Relaxed point defects in Bi3O2Se3 (I4/mmm)

Each is one defect in a periodic cell, named by the atoms that it adds and removes. Nearby atoms may have rearranged, and its site needn't be the most stable one. Unless it was free, the lattice is the bulk crystal's, which may come from another functional.

One interstitial Bi atom (Bi49O32Se48, charge +1), loosely relaxed in r2SCAN+rVV10:
129
Lattice="8.0349 -8.0349 0 8.0349 8.0349 0 6.0262 2.0087 22.3652" pbc="T T T"
Se 10.056 -6.01 1.124
Se 6.024 -1.977 1.126
Se 10.038 -1.992 1.131
Se 14.058 -2.009 1.126
Se 10.021 2.026 1.122
Se 10.04 6.043 1.13
Se 6.021 2.027 1.206
Se 14.055 2.026 1.167
Bi 11.948 -3.897 2.466
Bi 3.911 -0.082 2.468
Bi 8.125 -0.083 2.465
Bi 8.122 4.139 2.464
Bi 8.01 -4.017 2.565
Bi 12.059 0.038 2.566
Bi 16.046 0.04 2.566
Bi 12.058 4.018 2.566
O 6.019 -0.23 3.683
O 3.766 2.025 3.676
O 8.276 2.026 3.673
O 6.02 4.285 3.68
O 8.042 -6.011 3.802
O 6.019 -3.996 3.814
O 10.019 -3.962 3.819
O 3.97 -2.01 3.809
O 8.069 -2.011 3.807
O 12.002 -1.974 3.808
O 1.986 -0.025 3.817
O 10.054 -0.025 3.816
O 14.053 0.006 3.813
O 12.03 2.025 3.801
O 10.055 4.076 3.819
O 8.07 6.062 3.81
Bi 6.02 2.026 4.062
Bi 10.023 -6.004 5.021
Bi 6.019 -2.007 5.023
Bi 10.038 -1.989 5.01
Bi 14.056 -1.973 5.023
Bi 10.05 2.03 5.02
Bi 10.035 6.046 5.011
Bi 14.054 2.03 5.1
Se 8.007 -4.025 6.522
Se 12.065 0.031 6.522
Se 16.045 0.032 6.52
Se 12.066 4.009 6.523
Se 12.016 -3.973 6.684
Se 3.987 -0.021 6.687
Se 8.052 -0.015 6.689
Se 8.058 4.061 6.691
Bi 6.019 2.027 6.957
Bi 12.056 0.01 9.149
Bi 16.061 0.013 9.149
Bi 8.026 -4.024 9.152
Bi 12.058 4.011 9.152
Bi 12.019 -3.982 9.403
Bi 3.989 -0.029 9.403
Bi 8.062 -0.031 9.406
Bi 8.065 4.055 9.409
Se 14.06 2.01 9.734
Se 10.032 -6.024 9.775
Se 6.026 -2.026 9.786
Se 10.043 -2.008 9.796
Se 14.062 -1.986 9.778
Se 10.055 2.012 9.779
Se 10.046 6.031 9.796
Se 6.037 2.009 10.117
Se 12.053 0.013 12.619
Se 16.076 0.012 12.615
Se 12.052 4.03 12.62
Se 16.078 4.029 12.618
Se 12.06 -4.006 12.688
Se 8.042 0.011 12.689
Se 8.04 4.031 12.692
Se 12.057 8.044 12.689
Bi 10.049 -1.996 13.223
Bi 14.064 -1.966 13.209
Bi 10.072 2.021 13.211
Bi 14.065 2.023 13.197
Bi 18.059 2.021 13.208
Bi 10.047 6.041 13.223
Bi 14.065 6.01 13.209
Bi 6.029 2.022 13.285
Se 10.048 -1.995 15.846
Se 14.067 -1.99 15.835
Se 10.05 2.023 15.839
Se 14.065 2.029 15.826
Se 18.085 2.022 15.835
Se 10.048 6.04 15.847
Se 14.065 6.041 15.837
Se 6.04 2.03 15.913
Bi 12.059 -3.999 17.298
Bi 8.042 0.015 17.314
Bi 12.059 0.009 17.286
Bi 16.074 0.019 17.305
Bi 8.033 4.034 17.294
Bi 12.059 4.033 17.266
Bi 16.083 4.033 17.286
Bi 12.058 8.061 17.294
O 14.061 -3.997 18.538
O 12.06 -1.998 18.517
O 16.071 -1.992 18.518
O 10.056 0.013 18.531
O 14.063 0.019 18.528
O 18.087 0.018 18.53
O 8.044 2.026 18.525
O 12.059 2.016 18.488
O 16.077 2.028 18.515
O 20.09 2.03 18.525
O 10.042 4.034 18.504
O 14.075 4.031 18.498
O 18.091 4.032 18.529
O 12.058 6.048 18.492
O 16.079 6.035 18.519
O 14.064 8.044 18.538
Bi 14.042 2.053 19.746
Bi 10.08 6.016 19.748
Bi 14.041 6.013 19.75
Bi 10.053 -1.993 19.752
Bi 14.071 -1.99 19.753
Bi 6.036 2.025 19.756
Bi 18.087 2.025 19.752
Bi 10.081 2.053 19.75
Se 12.05 4.034 21.078
Se 16.098 4.033 21.15
Se 12.061 -4.002 21.192
Se 8.042 0.015 21.162
Se 12.056 0.001 21.154
Se 16.077 0.016 21.163
Se 8.021 4.033 21.152
Se 12.062 8.066 21.154

One interstitial Bi atom (Bi49O32Se48, charge +3), loosely relaxed in r2SCAN+rVV10:
129
Lattice="8.0349 -8.0349 0 8.0349 8.0349 0 6.0262 2.0087 22.3652" pbc="T T T"
Bi 16.057 0.002 0.029
Se 10.018 -6.033 1.2
Se 6.024 -2 1.195
Se 10.046 -2.001 1.195
Se 14.073 -1.98 1.197
Se 6.021 2.013 1.196
Se 10.045 2.013 1.195
Se 14.077 2.001 1.2
Se 10.021 6.053 1.192
Bi 8.036 0.007 2.609
Bi 8.036 -3.979 2.71
Bi 12.052 -4.012 2.737
Bi 4.046 0.008 2.715
Bi 12.028 0.008 2.713
Bi 8.035 3.997 2.713
Bi 12.053 4.025 2.736
Bi 16.077 0.007 3.14
O 6.013 -4.012 3.917
O 10.057 -4.013 3.921
O 4.012 -2.016 3.907
O 8.037 -2.002 3.884
O 12.058 -2.016 3.906
O 6.022 0.005 3.895
O 10.048 0.005 3.896
O 4.014 2.028 3.908
O 8.036 2.016 3.885
O 12.057 2.029 3.905
O 6.014 4.022 3.92
O 10.056 4.021 3.921
O 8.037 -5.965 4.009
O 2.059 0.007 4.028
O 14.01 0.007 4.022
O 8.039 5.976 4.009
Bi 14.005 -2.056 5.246
Bi 6.043 -1.984 5.158
Bi 10.026 -1.981 5.157
Bi 6.045 1.999 5.159
Bi 10.027 1.998 5.158
Bi 14.008 2.07 5.243
Bi 10.099 5.974 5.25
Bi 10.098 -5.96 5.25
Se 8.032 -3.985 6.598
Se 12.057 -4.014 6.612
Se 4.04 0.001 6.602
Se 8.034 0.005 6.565
Se 12.034 0.006 6.6
Se 16.068 0.005 6.603
Se 8.037 4 6.601
Se 12.055 4.021 6.609
Bi 8.036 0.001 9.233
Bi 8.036 -4.022 9.253
Bi 12.053 -4.029 9.283
Bi 4.024 0.001 9.254
Bi 12.047 0.004 9.253
Bi 16.07 0.003 9.251
Bi 8.036 3.999 9.257
Bi 12.051 4.006 9.281
Se 10.048 -6.03 9.745
Se 14.058 -2.018 9.75
Se 10.046 6.017 9.747
Se 6.026 -2.015 9.77
Se 10.044 -2.013 9.771
Se 6.027 1.998 9.78
Se 10.042 1.998 9.772
Se 14.059 2.005 9.764
Se 8.035 -0.004 12.641
Se 12.054 0 12.638
Se 16.068 -0.002 12.623
Se 12.054 4.016 12.637
Se 16.066 4.015 12.635
Se 12.049 -4.014 12.655
Se 8.032 4.021 12.655
Se 12.049 8.031 12.656
Bi 10.035 -2.006 13.129
Bi 18.064 2.002 13.147
Bi 10.036 6.027 13.124
Bi 14.067 -1.999 13.153
Bi 6.032 2.002 13.156
Bi 10.041 2.002 13.15
Bi 14.068 2.001 13.171
Bi 14.067 6.022 13.155
Se 10.044 -2.015 15.799
Se 14.059 -1.984 15.808
Se 6.029 2.001 15.805
Se 10.064 2.003 15.809
Se 14.062 2.004 15.836
Se 18.059 2.004 15.805
Se 10.042 6.02 15.793
Se 14.066 5.997 15.81
Bi 12.003 -3.969 17.162
Bi 8.089 -0.06 17.156
Bi 12.071 0.012 17.245
Bi 16.055 0.012 17.243
Bi 12.071 3.995 17.246
Bi 16.056 3.995 17.244
Bi 8.089 4.066 17.157
Bi 12.003 7.975 17.157
O 14.061 -3.967 18.396
O 8.084 2.005 18.379
O 20.04 2.004 18.38
O 14.062 7.975 18.395
O 12.042 -2.011 18.485
O 16.083 -2.011 18.483
O 10.04 -0.018 18.497
O 14.062 -0.004 18.519
O 18.083 -0.018 18.496
O 12.05 2.005 18.508
O 16.075 2.004 18.508
O 10.04 4.026 18.497
O 14.062 4.011 18.518
O 18.084 4.025 18.498
O 12.04 6.02 18.484
O 16.084 6.02 18.484
Bi 6.03 2.002 19.269
Bi 10.043 -2.012 19.669
Bi 14.064 -1.983 19.691
Bi 10.074 2.002 19.693
Bi 18.05 2.002 19.69
Bi 10.045 6.02 19.667
Bi 14.064 5.989 19.693
Bi 14.063 2.004 19.793
Se 12.071 -4.039 21.202
Se 8.018 0.01 21.195
Se 12.051 -0.003 21.21
Se 16.073 -0.004 21.21
Se 8.019 3.993 21.202
Se 12.05 4.014 21.21
Se 16.073 4.014 21.209
Se 12.071 8.041 21.198

One interstitial Bi atom (Bi49O32Se48, charge +5), loosely relaxed in r2SCAN+rVV10:
129
Lattice="8.0349 -8.0349 0 8.0349 8.0349 0 6.0262 2.0087 22.3652" pbc="T T T"
Se 1.861 -1.26 0.94
Se 6.53 -6.174 0.991
Bi 9.474 -6.461 1.07
Se 10.005 -2.254 1.184
Se 6.021 -2.07 1.195
Se 14.047 -2.141 1.21
Se 10.107 1.953 1.238
Se 6.39 1.907 1.258
Bi 12.047 -4.061 2.808
Bi 7.908 -3.975 2.839
Bi 4.126 -0.164 2.836
Bi 8.077 -0.183 2.794
Bi 11.979 -0.207 2.787
Bi 12.04 3.96 2.831
Bi 8.026 3.928 2.853
Bi 15.76 -0.319 2.964
O 7.914 -6.132 3.884
O 10.017 -4.121 3.918
O 1.991 -0.135 3.864
O 4.011 1.905 3.897
O 12.018 1.944 3.875
O 5.942 -4.063 3.989
O 12.006 -2.152 3.978
O 4.019 -2.077 3.971
O 8.007 -2.095 4.037
O 6.068 -0.097 3.996
O 10.068 -0.125 3.994
O 8.046 1.947 3.951
O 6.015 3.929 3.976
O 10.081 4.003 3.969
O 13.878 -0.154 4.075
O 7.962 5.867 4.106
Bi 9.987 -6.174 5.102
Bi 10.057 1.907 5.234
Bi 14.006 1.923 5.247
Bi 10.034 -2.165 5.32
Bi 6.036 1.9 5.253
Bi 10.054 5.964 5.274
Bi 13.981 -2.214 5.438
Bi 6.016 -2.076 5.386
Se 11.993 -4.161 6.618
Se 7.991 -4.125 6.597
Se 3.993 -0.064 6.607
Se 8.02 -0.078 6.624
Se 11.996 -0.086 6.637
Se 16.008 -0.079 6.593
Se 8.009 3.92 6.633
Se 12.023 3.942 6.627
Bi 7.985 -4.075 9.269
Bi 12.009 -4.071 9.301
Bi 3.974 -0.057 9.281
Bi 7.995 -0.053 9.3
Bi 12.001 -0.051 9.305
Bi 16.024 -0.047 9.258
Bi 7.992 3.965 9.302
Bi 12.01 3.97 9.297
Se 5.986 -2.037 9.722
Se 9.998 -2.045 9.732
Se 14.022 -2.038 9.697
Se 5.984 1.977 9.744
Se 9.998 6.004 9.725
Se 9.998 -6.056 9.75
Se 10 1.981 9.757
Se 14.02 1.98 9.754
Se 12.013 -4.003 12.596
Se 8 0.011 12.64
Se 12.019 0.01 12.641
Se 16.034 0.014 12.612
Se 8.006 4.03 12.62
Se 12.024 4.033 12.599
Se 16.033 4.03 12.578
Se 12.021 8.047 12.62
Bi 10.01 -1.969 13.134
Bi 14.032 -1.971 13.111
Bi 10.026 2.046 13.127
Bi 18.044 2.046 13.126
Bi 5.992 2.05 13.113
Bi 10.02 6.072 13.119
Bi 14.035 2.049 13.153
Bi 14.034 6.067 13.151
Se 10.008 -1.944 15.783
Se 14.041 -1.946 15.762
Se 5.999 2.118 15.764
Se 10.069 2.113 15.778
Se 14.063 2.093 15.803
Se 18.037 2.115 15.776
Se 10.06 6.097 15.771
Se 14.056 6.113 15.796
Bi 8.053 0.133 17.078
Bi 12.045 0.103 17.07
Bi 16.086 0.064 17.1
Bi 12.033 8.158 17.061
Bi 12.02 -3.913 17.152
Bi 8.065 4.134 17.184
Bi 12.092 4.119 17.271
Bi 16.041 4.12 17.288
O 14.03 8.205 18.337
O 14.033 -3.917 18.389
O 11.986 -1.915 18.426
O 16.097 -1.909 18.434
O 14.045 0.01 18.362
O 10.052 0.096 18.415
O 18.08 0.089 18.439
O 12.077 2.043 18.436
O 16.082 2.027 18.438
O 8.059 2.095 18.385
O 20.011 2.084 18.414
O 12.063 6.173 18.438
O 16.077 6.207 18.444
O 10.09 4.119 18.485
O 18.027 4.117 18.532
O 14.071 4.121 18.621
Bi 5.978 2.114 19.549
Bi 10.068 -1.851 19.602
Bi 14.005 -1.891 19.605
Bi 14.082 1.894 19.594
Bi 10.041 2.047 19.571
Bi 18.084 2.044 19.632
Bi 10.05 6.214 19.607
Bi 14.048 6.339 19.567
Se 15.905 -3.905 20.963
Se 11.969 -3.938 21.131
Se 8.04 0.182 21.079
Se 16.075 0.022 21.211
Se 12.061 0.088 21.211
Se 12.073 8.151 21.233
Se 12.99 4.113 21.397
Se 15.609 4.109 21.383
Se 10.165 4.077 22.315

One interstitial Bi atom (Bi49O32Se48, charge -1), relaxed in r2SCAN+rVV10:
129
Lattice="8.0349 -8.0349 0 8.0349 8.0349 0 6.0262 2.0087 22.3652" pbc="T T T"
Se 10.044 -5.997 1.136
Se 6.022 -1.98 1.14
Se 10.042 -1.998 1.134
Se 14.059 -2.004 1.134
Se 6.023 2.041 1.135
Se 10.034 2.04 1.135
Se 14.057 2.021 1.139
Se 10.037 6.034 1.136
Bi 8.027 -3.994 2.529
Bi 12.046 -3.992 2.513
Bi 4.013 0.01 2.499
Bi 8.028 0.01 2.5
Bi 12.046 0.037 2.497
Bi 16.066 0.037 2.5
Bi 8.032 4.041 2.525
Bi 12.048 4.039 2.529
O 10.001 -3.996 3.733
O 8.012 -1.976 3.749
O 12.026 -1.957 3.718
O 6.02 0.043 3.739
O 10.04 0.029 3.749
O 14.056 0.007 3.735
O 3.992 2.003 3.724
O 8.047 1.999 3.725
O 6.015 4.04 3.711
O 10.082 4.037 3.74
O 8.051 6.082 3.72
O 8.016 -6.016 3.752
O 6.02 -3.999 3.79
O 4.031 -1.977 3.752
O 2.007 0.022 3.752
O 12.064 2.019 3.755
Bi 14.049 -1.93 4.928
Bi 6.013 1.98 4.924
Bi 10.038 -6.014 4.964
Bi 6.019 -2.006 5.014
Bi 10.039 -1.973 4.965
Bi 10.041 2.008 4.96
Bi 14.054 2.047 5.014
Bi 10.039 6.075 4.961
Se 11.985 -3.968 6.212
Se 8.061 4.063 6.17
Se 7.934 -3.985 6.443
Se 12.044 -0.034 6.54
Se 16.08 -0.043 6.544
Se 12.173 4.044 6.477
Se 4.013 0.089 6.559
Se 8.038 0.094 6.553
Bi 6.088 3.946 8.427
Bi 9.118 3.965 8.692
Bi 11.046 -4.078 8.772
Bi 8.028 -4.041 9.106
Bi 12.077 -0.083 9.246
Bi 16.061 -0.104 9.249
Bi 12.166 3.997 9.153
Bi 4.04 0.032 9.266
Bi 8.034 0.046 9.257
Se 6.04 -2.035 9.797
Se 14.076 1.968 9.786
Se 14.055 -1.953 10.109
Se 10.002 -1.864 10.121
Se 10.107 1.786 10.148
Se 10.096 6.15 10.12
Se 9.985 -6.281 10.171
Se 6.031 1.843 10.176
Se 12.037 -4.055 12.713
Se 8.045 3.987 12.713
Se 12.038 3.992 12.69
Se 16.089 3.99 12.689
Se 8.018 -0.031 12.803
Se 12.078 -0.029 12.787
Se 16.042 -0.032 12.797
Se 12.073 8.007 12.806
Bi 14.06 2.007 13.231
Bi 14.063 6.005 13.239
Bi 10.056 -2.025 13.282
Bi 14.058 -2.045 13.307
Bi 6.027 2.017 13.326
Bi 10.03 1.998 13.285
Bi 18.086 1.997 13.292
Bi 10.027 6.011 13.283
Se 10.047 -2.024 15.937
Se 14.056 -2.033 15.947
Se 10.035 2.017 15.94
Se 14.058 2.016 15.878
Se 18.078 2.016 15.947
Se 10.035 6.009 15.937
Se 14.061 6.008 15.886
Se 6.021 2.025 15.964
Bi 12.049 -4.02 17.326
Bi 8.039 -0.004 17.318
Bi 12.05 -0.004 17.318
Bi 16.073 -0.003 17.317
Bi 8.038 4.015 17.326
Bi 12.054 4.015 17.316
Bi 16.071 4.014 17.316
Bi 12.049 8.031 17.318
O 12.057 2.006 18.549
O 14.06 -4.019 18.584
O 12.052 -2.003 18.562
O 16.069 -2.004 18.56
O 10.044 -0.002 18.565
O 14.059 0.002 18.561
O 18.077 -0.005 18.565
O 8.036 2.001 18.562
O 16.063 2.004 18.55
O 20.086 2 18.562
O 10.048 4.016 18.574
O 14.06 4.016 18.562
O 18.073 4.016 18.577
O 12.057 6.026 18.55
O 16.066 6.027 18.55
O 14.061 8.027 18.562
Bi 10.042 -2.012 19.784
Bi 14.061 -2.011 19.784
Bi 6.026 2.003 19.781
Bi 10.046 2.005 19.78
Bi 14.061 2.003 19.776
Bi 18.078 2.005 19.78
Bi 10.044 6.022 19.781
Bi 14.062 6.024 19.777
Se 12.052 -4.021 21.171
Se 8.041 0.001 21.169
Se 12.05 -0.003 21.173
Se 16.067 -0.002 21.167
Se 8.033 4.013 21.169
Se 12.052 4.017 21.167
Se 16.077 4.015 21.168
Se 12.052 8.033 21.167

One interstitial Bi atom (Bi49O32Se48, charge -3), loosely relaxed in r2SCAN+rVV10:
129
Lattice="8.0349 -8.0349 0 8.0349 8.0349 0 6.0262 2.0087 22.3652" pbc="T T T"
Se 10.061 -6.13 1.163
Se 6.03 -2.085 1.172
Se 10.053 -2.106 1.182
Se 14.059 -2.121 1.163
Se 6.033 1.89 1.181
Se 10.04 1.906 1.168
Se 14.062 1.928 1.171
Se 10.044 5.926 1.182
Bi 8.046 -4.139 2.599
Bi 12.044 -4.131 2.578
Bi 4.006 -0.142 2.583
Bi 8.062 -0.141 2.579
Bi 12.072 -0.117 2.605
Bi 16.062 -0.117 2.603
Bi 8.055 3.904 2.573
Bi 12.056 3.897 2.6
O 8.018 -6.119 3.825
O 6.034 -4.113 3.827
O 10.049 -4.147 3.797
O 4.018 -2.13 3.792
O 8.044 -2.129 3.79
O 12.107 -2.104 3.783
O 1.979 -0.073 3.794
O 6.034 -0.12 3.783
O 10.083 -0.075 3.798
O 4.012 1.906 3.787
O 8.053 1.907 3.784
O 12.08 1.918 3.828
O 6.032 3.916 3.81
O 10.049 3.886 3.795
O 7.988 5.932 3.78
O 14.068 -0.068 3.853
Bi 6.042 -2.126 5.05
Bi 6.042 1.888 4.965
Bi 10.061 -6.151 5.053
Bi 10.067 -2.136 5.102
Bi 14.074 -2.148 5.06
Bi 10.052 1.887 5.053
Bi 14.074 1.894 5.076
Bi 10.043 5.894 5.102
Se 3.854 -0.244 6.385
Se 8.203 -0.236 6.396
Se 8.053 -4.061 6.526
Se 12.007 -4.044 6.523
Se 12.055 -0.068 6.548
Se 16.071 -0.066 6.545
Se 8.078 3.99 6.52
Se 12.034 3.976 6.526
Se 6.01 1.803 7.995
Bi 4.03 0.174 9.049
Bi 7.972 0.17 9.057
Bi 8.022 -3.84 9.193
Bi 11.989 -3.837 9.233
Bi 12.021 0.129 9.208
Bi 16.062 0.133 9.208
Bi 8.05 4.19 9.234
Bi 12.018 4.192 9.194
Se 14.035 2.261 9.735
Se 9.975 -5.755 9.783
Se 14.042 -1.77 9.81
Se 5.994 -1.712 9.803
Se 10.059 2.265 9.774
Se 9.998 6.268 9.832
Se 10.038 -1.762 9.852
Bi 5.995 2.502 10.752
Se 11.744 8.193 12.344
Se 8.272 0.16 12.4
Se 12.049 4.289 12.63
Se 16.027 4.291 12.632
Se 12.108 0.167 12.674
Se 15.97 0.167 12.668
Se 12.05 -3.951 12.809
Se 7.998 4.083 12.807
Bi 14.045 -2.021 13.237
Bi 10.106 -1.941 13.2
Bi 10.087 2.131 13.172
Bi 17.995 2.13 13.165
Bi 14.044 2.173 13.185
Bi 9.943 6.096 13.198
Bi 14.037 6.295 13.294
Bi 5.985 1.342 13.619
Se 14.065 2.07 15.847
Se 10.02 -1.956 15.895
Se 14.068 -1.962 15.903
Se 10.016 2.049 15.868
Se 18.114 2.04 15.863
Se 10.076 6.081 15.893
Se 14.067 6.04 15.958
Se 6.045 2.127 16.167
Bi 12.048 -3.961 17.324
Bi 12.049 0.037 17.311
Bi 16.112 0.037 17.308
Bi 8.082 4.076 17.323
Bi 12.07 4.054 17.319
Bi 16.091 4.053 17.318
Bi 8.041 0.048 17.355
Bi 12.089 8.083 17.358
O 14.068 -3.94 18.597
O 12.053 -1.947 18.567
O 16.093 -1.944 18.57
O 10.056 0.044 18.587
O 14.068 0.046 18.55
O 18.087 0.044 18.583
O 12.063 2.039 18.555
O 16.08 2.038 18.556
O 8.076 2.058 18.596
O 20.075 2.059 18.595
O 14.069 4.044 18.571
O 10.07 4.062 18.588
O 18.077 4.06 18.585
O 12.068 6.055 18.577
O 16.079 6.053 18.578
O 14.073 8.057 18.632
Bi 10.049 -1.951 19.8
Bi 14.073 -1.941 19.784
Bi 6.041 2.093 19.794
Bi 10.062 2.069 19.802
Bi 14.074 2.052 19.772
Bi 18.088 2.066 19.802
Bi 10.066 6.088 19.8
Bi 14.075 6.069 19.81
Se 12.067 -3.98 21.204
Se 8.034 0.043 21.214
Se 12.058 0.032 21.203
Se 16.088 0.036 21.213
Se 8.041 4.057 21.196
Se 12.064 4.058 21.214
Se 16.082 4.053 21.2
Se 12.077 8.086 21.198

One interstitial O atom (Bi48O33Se48, charge -4), loosely relaxed in r2SCAN+rVV10:
129
Lattice="8.0349 -8.0349 0 8.0349 8.0349 0 6.0262 2.0087 22.3652" pbc="T T T"
Se 10.04 -6.027 1.14
Se 6.024 -2.006 1.149
Se 10.039 -2.005 1.148
Se 14.058 -2.007 1.149
Se 14.059 2.012 1.141
Se 10.038 6.031 1.148
Se 6.025 2.012 1.157
Se 10.039 2.009 1.156
Bi 8.026 -4.013 2.603
Bi 12.033 -4.014 2.599
Bi 4.017 0.012 2.611
Bi 8.026 0.014 2.612
Bi 12.052 -0.005 2.61
Bi 16.06 -0.005 2.611
Bi 8.044 4.021 2.6
Bi 12.053 4.022 2.601
O 8.04 -6.018 3.819
O 6.022 -4.016 3.826
O 10.039 -4.016 3.822
O 4.006 -2.012 3.82
O 8.039 -2.013 3.821
O 12.058 -2.006 3.81
O 2.004 0.002 3.823
O 6.022 -0.017 3.838
O 10.04 0.002 3.825
O 14.057 0.022 3.836
O 4.022 2.011 3.811
O 8.023 2.012 3.812
O 12.042 2.018 3.82
O 6.021 4.02 3.82
O 10.041 4.021 3.822
O 8.023 6.03 3.811
Bi 10.029 -6.022 5.089
Bi 14.055 -2.055 5.098
Bi 6.022 -1.99 5.082
Bi 10.029 -2.008 5.089
Bi 10.047 2.016 5.09
Bi 14.054 1.998 5.081
Bi 6.021 2.064 5.1
Bi 10.046 6.027 5.089
Se 8.068 -4.015 6.536
Se 12.073 -4.015 6.528
Se 4.002 -0.026 6.519
Se 8.049 -0.03 6.52
Se 12.033 0.034 6.517
Se 16.082 0.029 6.517
Se 8.007 4.022 6.527
Se 12.013 4.018 6.538
Bi 8.163 -4.007 9.224
Bi 12.478 -4.017 9.241
Bi 3.889 -0.197 9.207
Bi 8.151 -0.206 9.208
Bi 11.936 0.209 9.205
Bi 16.201 0.199 9.205
Bi 7.61 4.019 9.245
Bi 11.925 4.006 9.225
Se 14.066 -1.528 9.602
Se 6.025 1.53 9.612
Se 6.007 -2.148 9.673
Se 14.082 2.147 9.677
Se 10.337 -5.905 9.762
Se 10.352 -2.112 9.76
Se 9.733 2.113 9.764
Se 9.755 5.905 9.762
O 14.075 -4.011 11.336
Se 8.049 -0.008 12.546
Se 12.042 0.017 12.542
Se 16.086 0.014 12.542
Se 12.04 8.031 12.547
Se 12.038 4.015 12.618
Se 16.084 4.026 12.616
Bi 14.068 -2.254 12.737
Bi 6.031 2.277 12.743
Bi 10.056 -1.988 13.122
Bi 10.03 2.002 13.129
Bi 14.065 1.96 13.121
Bi 18.094 2.005 13.128
Bi 10.034 6.048 13.124
Bi 14.061 6.084 13.121
Se 12.052 -4.013 13.777
Se 8.042 4.02 13.786
Se 14.063 -1.92 15.747
Se 9.971 -1.936 15.795
Se 6.028 1.92 15.754
Se 10.118 1.928 15.799
Se 18.01 1.936 15.801
Se 14.065 1.986 15.777
Se 14.06 6.041 15.778
Se 10.12 6.101 15.798
Bi 12.137 -4.033 17.176
Bi 12.092 -0.063 17.206
Bi 16.038 -0.06 17.207
Bi 8.003 0.038 17.209
Bi 7.963 4.003 17.18
Bi 12.09 8.076 17.208
Bi 12.043 4.007 17.253
Bi 16.085 4.008 17.252
O 14.064 -4.025 18.49
O 12.056 -2.034 18.486
O 16.074 -2.034 18.486
O 10.044 -0.008 18.499
O 14.063 -0.007 18.52
O 18.082 -0.006 18.5
O 8.038 2.021 18.488
O 12.07 2.016 18.485
O 16.057 2.016 18.484
O 20.09 2.023 18.488
O 10.064 4.009 18.478
O 14.063 4.009 18.496
O 18.06 4.011 18.477
O 12.069 6.005 18.483
O 16.056 6.007 18.483
O 14.063 8.026 18.523
Bi 10.041 -2.016 19.676
Bi 14.065 -2.017 19.716
Bi 6.03 1.998 19.719
Bi 10.055 1.997 19.679
Bi 14.064 2.002 19.711
Bi 18.074 2.001 19.678
Bi 10.054 6.019 19.677
Bi 14.064 6.014 19.711
Se 12.056 -4.021 21.159
Se 8.035 -0.002 21.167
Se 12.058 -0.021 21.167
Se 16.075 -0.02 21.167
Se 8.038 4.01 21.159
Se 12.05 4.005 21.177
Se 16.072 4.012 21.176
Se 12.056 8.039 21.167

One interstitial O atom (Bi48O33Se48, charge -3, atomic moments summing to 0.7 μB), loosely relaxed in r2SCAN+rVV10:
129
Lattice="8.0349 -8.0349 0 8.0349 8.0349 0 6.0262 2.0087 22.3652" pbc="T T T"
Se 10.041 -6.025 1.145
Se 14.058 2.01 1.144
Se 6.025 -2.005 1.153
Se 10.04 -2.004 1.154
Se 14.058 -2.005 1.156
Se 6.026 2.011 1.163
Se 10.037 2.011 1.161
Se 10.037 6.031 1.154
Bi 8.03 -4.013 2.584
Bi 12.039 -4.014 2.589
Bi 4.018 0.012 2.597
Bi 8.027 0.012 2.598
Bi 12.052 -0.004 2.596
Bi 16.061 -0.004 2.597
Bi 8.04 4.021 2.592
Bi 12.051 4.022 2.583
O 8.039 -6.016 3.813
O 6.023 -4.016 3.818
O 10.045 -4.016 3.822
O 4.007 -2.014 3.814
O 8.039 -2.015 3.815
O 12.061 -2.009 3.814
O 2.005 0.002 3.822
O 6.022 -0.014 3.833
O 10.041 0.002 3.823
O 14.058 0.019 3.832
O 4.025 2.013 3.814
O 8.02 2.013 3.817
O 12.043 2.019 3.814
O 6.022 4.02 3.838
O 10.037 4.02 3.823
O 8.02 6.028 3.815
Bi 10.033 -6.022 5.069
Bi 6.022 -1.997 5.06
Bi 10.033 -2.008 5.07
Bi 14.057 -2.042 5.088
Bi 10.045 2.016 5.072
Bi 14.056 2.005 5.059
Bi 6.023 2.05 5.088
Bi 10.045 6.027 5.071
Se 8.062 -4.016 6.535
Se 3.994 -0.033 6.499
Se 8.055 -0.034 6.498
Se 12.027 0.037 6.497
Se 16.091 0.038 6.498
Se 12.024 4.02 6.536
Se 12.077 -4.017 6.57
Se 8.005 4.023 6.569
Bi 8.13 -4.013 9.211
Bi 3.941 -0.162 9.169
Bi 8.104 -0.163 9.167
Bi 11.98 0.166 9.167
Bi 16.144 0.162 9.167
Bi 11.954 4.015 9.212
Bi 12.304 -4.016 9.273
Bi 7.777 4.018 9.28
Se 14.061 -1.66 9.507
Se 6.022 1.66 9.515
Se 6.02 -2.109 9.693
Se 14.068 2.11 9.694
Se 10.263 -5.946 9.776
Se 10.267 -2.081 9.773
Se 9.82 2.082 9.773
Se 9.822 5.946 9.776
O 14.079 -4.013 11.3
Se 8.034 0.017 12.519
Se 12.053 -0.005 12.514
Se 16.072 -0.011 12.516
Se 12.052 8.053 12.522
Se 12.057 4.019 12.612
Se 16.066 4.025 12.613
Bi 14.066 -2.283 12.761
Bi 6.032 2.296 12.764
Bi 10.035 -1.993 13.146
Bi 10.052 2.006 13.146
Bi 14.063 1.956 13.141
Bi 18.07 2.006 13.148
Bi 10.054 6.038 13.145
Bi 14.061 6.086 13.147
Se 12.029 -4.015 13.805
Se 8.057 4.02 13.823
Se 14.057 -1.939 15.733
Se 6.026 1.937 15.738
Se 9.973 -1.932 15.809
Se 10.118 1.923 15.807
Se 18.01 1.927 15.812
Se 14.065 1.978 15.79
Se 14.06 6.049 15.795
Se 10.115 6.104 15.807
Bi 12.141 -4.031 17.184
Bi 12.094 -0.065 17.218
Bi 16.037 -0.063 17.219
Bi 8.002 0.043 17.221
Bi 7.959 4.005 17.188
Bi 12.092 8.079 17.221
Bi 12.045 4.007 17.266
Bi 16.085 4.008 17.265
O 14.065 -4.025 18.492
O 12.057 -2.038 18.492
O 16.073 -2.038 18.491
O 10.045 -0.007 18.506
O 14.064 -0.009 18.528
O 18.082 -0.006 18.507
O 8.037 2.026 18.493
O 12.071 2.016 18.491
O 16.057 2.016 18.49
O 20.091 2.027 18.493
O 10.064 4.009 18.481
O 14.063 4.01 18.506
O 18.061 4.011 18.481
O 12.07 6.007 18.49
O 16.056 6.008 18.49
O 14.063 8.031 18.531
Bi 10.041 -2.016 19.683
Bi 14.065 -2.016 19.725
Bi 6.03 1.999 19.728
Bi 10.056 1.998 19.685
Bi 14.065 2.002 19.72
Bi 18.074 2.001 19.685
Bi 10.055 6.019 19.685
Bi 14.064 6.016 19.721
Se 12.057 -4.023 21.164
Se 8.034 0.001 21.175
Se 12.058 -0.02 21.174
Se 16.076 -0.019 21.174
Se 8.038 4.011 21.166
Se 12.051 4.009 21.185
Se 16.073 4.013 21.184
Se 12.056 8.039 21.176
